Relaxed structures from a DFT study of C on O's site next to Ga on In's site in In2O3 (Ia-3); on the In site with 6 O at 2.13 to 2.23 Å

They can include metastable forms, forms that only their symmetry keeps from distorting, and reference structures, such as a clean host or a free molecule. Many lattices were held, and may come from another functional. Learned potentials proposed many of the starting structures, and made any amorphous part.

A supercell with the defect (1 C, 1 Ga, 63 In and 95 O atoms, charge +2), relaxed in r2SCAN:
160
Lattice="0 -10.157 -10.157 0 -10.157 10.157 -10.157 0 10.157" pbc="T T T"
In -2.221 -10.149 -7.677
In -0.027 -7.6 -7.28
O -0.97 -11.581 -6.444
O -1.474 -8.791 -6.109
In -2.624 -12.314 -5.17
In -0.023 -10.054 -5.193
O -1.372 -13.843 -4.122
O -3.648 -8.817 -4.109
O -1.372 -11.05 -3.806
O -4.094 -11.575 -3.738
O -0.976 -6.534 -3.747
Ga -0.186 -12.499 -3.579
In -2.208 -15.25 -2.568
In -2.892 -10.142 -2.54
In -2.203 -5.086 -2.54
In -5.064 -12.69 -2.198
In -0.02 -7.654 -2.212
O -3.588 -14.204 -1.384
O -6.413 -11.129 -1.431
O -1.318 -9.256 -1.404
O -4.105 -8.72 -1.343
O -0.974 -3.67 -1.333
O -0.712 -13.605 -1.11
O -1.419 -16.476 -0.962
O -3.65 -11.479 -0.964
O -1.425 -6.451 -0.988
In 0 -20.297 -0.012
In -7.609 -12.358 -0.007
In -5.091 -10.143 -0.005
In -2.556 -7.96 -0.002
In -5.062 -5.097 -0.004
In -0.003 -5.102 -0.014
In -2.555 -2.882 -0.012
In -0.007 -10.071 0.141
In -2.642 -12.96 0.155
O -1.438 -1.331 0.938
O -3.639 -16.563 0.966
O -1.417 -11.471 1.017
O -6.498 -8.815 0.965
O -3.642 -6.419 0.972
O -0.978 -18.863 1.31
O -6.043 -11.581 1.338
O -4.109 -3.659 1.34
O -1.37 -14.248 1.431
O -4.153 -13.828 1.372
O -8.822 -11.125 1.418
O -3.743 -9.194 1.427
O -1.007 -8.685 1.379
O -6.404 -6.049 1.432
O -1.333 -4.112 1.417
In -5.068 -7.616 2.201
In -0.004 -2.541 2.167
In -7.275 -10.149 2.513
In -2.859 -5.084 2.534
In -2.901 -15.241 2.567
In -2.221 -10.133 2.589
In -5.091 -12.682 2.895
In -5.079 -2.556 2.887
O -6.408 -14.271 3.623
O -8.81 -9.154 3.617
O -3.765 -0.945 3.613
O -4.121 -16.665 3.735
O -1.336 -16.183 3.652
O -3.75 -11.134 3.665
O -6.046 -8.73 3.733
O -4.092 -6.5 3.737
O -1.31 -6.03 3.685
O -6.407 -4.105 3.673
O -9.184 -13.8 3.761
O -0.984 -11.579 3.762
O -3.671 -13.893 4.129
O -6.53 -11.47 4.111
O -1.42 -8.807 4.129
O -8.745 -6.42 4.132
O -3.643 -3.754 4.108
In -7.589 -13.038 5.002
In -5.089 -20.301 5.08
In -2.557 -17.419 5.075
In -10.075 -15.291 5.082
In -5.095 -15.244 5.074
In -2.547 -12.366 5.105
In -0.009 -10.159 5.1
In -5.069 -10.148 5.069
In -7.6 -7.947 5.058
In -2.542 -7.273 5.071
In -10.155 -5.076 5.105
In -5.08 -5.084 5.077
In -7.614 -2.873 5.109
O -6.514 -16.575 6.042
O -8.807 -11.564 6.039
O -3.656 -8.81 6.047
O -6.497 -6.425 6.046
O -1.424 -13.905 6.062
O -6.173 -13.807 6.426
O -4.147 -11.593 6.423
O -9.183 -8.772 6.398
O -0.971 -6.465 6.436
O -6.026 -3.66 6.431
O -6.418 -19.343 6.507
O -3.755 -16.196 6.501
O -1.357 -11.133 6.527
O -6.415 -9.198 6.493
O -3.739 -6.034 6.504
O -8.81 -4.109 6.535
In -5.082 -17.771 7.272
In -0.003 -12.698 7.293
In -5.076 -7.616 7.263
In -7.314 -15.26 7.607
In -2.895 -10.158 7.622
In -7.941 -10.146 7.567
In -7.271 -5.087 7.623
In -10.147 -17.759 7.959
In -5.114 -12.706 7.96
C -10.148 -12.729 8.454
O -8.862 -16.136 8.746
O -3.752 -14.263 8.717
O -1.355 -9.135 8.72
O -8.809 -6.119 8.714
O -6.071 -16.656 8.802
O -6.571 -11.185 8.769
O -4.13 -8.733 8.807
O -6.032 -6.504 8.808
O -9.188 -1.413 8.824
O -9.371 -11.923 9.073
O -8.731 -18.944 9.176
O -6.507 -13.924 9.197
O -3.716 -11.496 9.183
O -8.743 -8.935 9.169
O -6.451 -3.743 9.188
In -5.108 -10.143 10.141
In -2.552 -7.939 10.137
In -7.616 -7.301 10.137
In -5.059 -5.095 10.146
In -7.59 -17.436 10.153
In -10.151 -15.335 10.32
In -7.512 -12.451 10.318
O -6.53 -8.832 11.118
O -8.726 -3.75 11.112
O -8.73 -13.938 11.203
O -9.132 -16.717 11.533
O -6.01 -11.563 11.528
O -9.184 -6.53 11.47
O -8.793 -11.145 11.58
O -3.758 -9.171 11.552
O -6.407 -6.067 11.555
In -5.084 -7.619 12.347
In -10.154 -12.699 12.405
In -7.272 -10.15 12.722
In -7.939 -5.088 12.65
In -7.926 -15.264 12.755
In -10.145 -7.606 13.053
O -8.831 -9.199 13.81
O -9.177 -13.811 13.93
O -6.047 -8.73 13.891
O -8.679 -6.427 14.224
O -6.5 -11.503 14.277
In -7.613 -7.974 15.233
O -8.74 -11.493 16.22
O -9.192 -8.714 16.571
In -7.96 -10.154 17.776
